Relaxed structures: Cmcm NiB(010) on P63mc CdS(10-10)

10 cells of NiB(010) on 3 of CdS(10-10), with [10-1] along [1-210]; the film is strained by +0.3% and −2.5% in the plane and +1.0% along its normal. The learned potential PET-MAD placed the film on the substrate, for up to three pairs of terminations. DFT then relaxed up to 6 Å on each side of the interface, with the rest of the substrate held and the rest of the film rigid, and the same atoms of each slab alone.

The strained slab of Cmcm NiB(010) alone (60 B and 60 Ni atoms), relaxed in r2SCAN+rVV10:
120
Lattice="4.1492 0 0 0 20.2823 0 0 0 22.4" pbc="T T F"
Ni 3.377 1.522 6.551
Ni 1.302 3.55 6.551
Ni 3.377 5.578 6.551
Ni 1.302 7.606 6.551
Ni 3.377 9.635 6.551
Ni 1.302 11.663 6.551
Ni 3.377 13.691 6.551
Ni 1.302 15.72 6.551
Ni 3.377 17.748 6.551
Ni 1.302 19.776 6.551
B 1.302 1.522 6.946
B 3.377 3.55 6.946
B 1.302 5.579 6.946
B 3.377 7.607 6.946
B 1.302 9.635 6.946
B 3.377 11.663 6.946
B 1.302 13.691 6.946
B 3.377 15.72 6.946
B 1.302 17.748 6.946
B 3.377 19.776 6.946
B 2.34 0.508 8.002
B 0.265 2.536 8.002
B 2.34 4.564 8.002
B 0.265 6.592 8.002
B 2.34 8.62 8.002
B 0.265 10.649 8.002
B 2.34 12.677 8.002
B 0.265 14.705 8.002
B 2.34 16.734 8.002
B 0.265 18.762 8.002
Ni 0.266 0.508 8.626
Ni 2.34 2.536 8.626
Ni 0.266 4.564 8.626
Ni 2.34 6.593 8.626
Ni 0.266 8.621 8.626
Ni 2.34 10.649 8.626
Ni 0.266 12.677 8.626
Ni 2.34 14.706 8.626
Ni 0.266 16.734 8.626
Ni 2.34 18.762 8.626
Ni 2.34 0.508 10.114
Ni 0.266 2.536 10.114
Ni 2.34 4.564 10.114
Ni 0.266 6.593 10.114
Ni 2.34 8.621 10.114
Ni 0.266 10.649 10.114
Ni 2.34 12.677 10.114
Ni 0.266 14.706 10.114
Ni 2.34 16.734 10.114
Ni 0.266 18.762 10.114
B 0.265 0.508 10.691
B 2.34 2.536 10.691
B 0.265 4.564 10.691
B 2.34 6.592 10.691
B 0.265 8.62 10.691
B 2.34 10.649 10.691
B 0.265 12.677 10.691
B 2.34 14.705 10.691
B 0.265 16.733 10.691
B 2.34 18.762 10.691
B 3.377 1.522 11.708
B 1.303 3.55 11.708
B 3.377 5.579 11.708
B 1.303 7.607 11.708
B 3.377 9.635 11.708
B 1.303 11.663 11.708
B 3.377 13.691 11.708
B 1.303 15.72 11.708
B 3.377 17.748 11.708
B 1.303 19.776 11.708
Ni 1.301 1.522 12.271
Ni 3.376 3.55 12.271
Ni 1.301 5.578 12.271
Ni 3.376 7.606 12.271
Ni 1.301 9.635 12.271
Ni 3.376 11.663 12.271
Ni 1.301 13.691 12.271
Ni 3.376 15.719 12.271
Ni 1.301 17.747 12.271
Ni 3.376 19.776 12.271
Ni 3.376 1.522 13.768
Ni 1.301 3.55 13.768
Ni 3.376 5.579 13.768
Ni 1.301 7.607 13.768
Ni 3.376 9.635 13.768
Ni 1.301 11.663 13.768
Ni 3.376 13.692 13.768
Ni 1.301 15.72 13.768
Ni 3.376 17.748 13.768
Ni 1.301 19.776 13.768
B 1.302 1.523 14.379
B 3.377 3.551 14.379
B 1.302 5.58 14.379
B 3.377 7.608 14.379
B 1.302 9.636 14.379
B 3.377 11.664 14.379
B 1.302 13.693 14.379
B 3.377 15.721 14.379
B 1.302 17.749 14.379
B 3.377 19.777 14.379
B 2.341 0.509 15.426
B 0.266 2.538 15.426
B 2.341 4.566 15.426
B 0.266 6.594 15.426
B 2.341 8.622 15.426
B 0.266 10.651 15.426
B 2.341 12.679 15.426
B 0.266 14.707 15.426
B 2.341 16.735 15.426
B 0.266 18.764 15.426
Ni 0.267 0.511 15.842
Ni 2.341 2.539 15.842
Ni 0.267 4.567 15.842
Ni 2.341 6.596 15.842
Ni 0.267 8.624 15.842
Ni 2.341 10.652 15.842
Ni 0.267 12.68 15.842
Ni 2.341 14.708 15.842
Ni 0.267 16.737 15.842
Ni 2.341 18.765 15.842
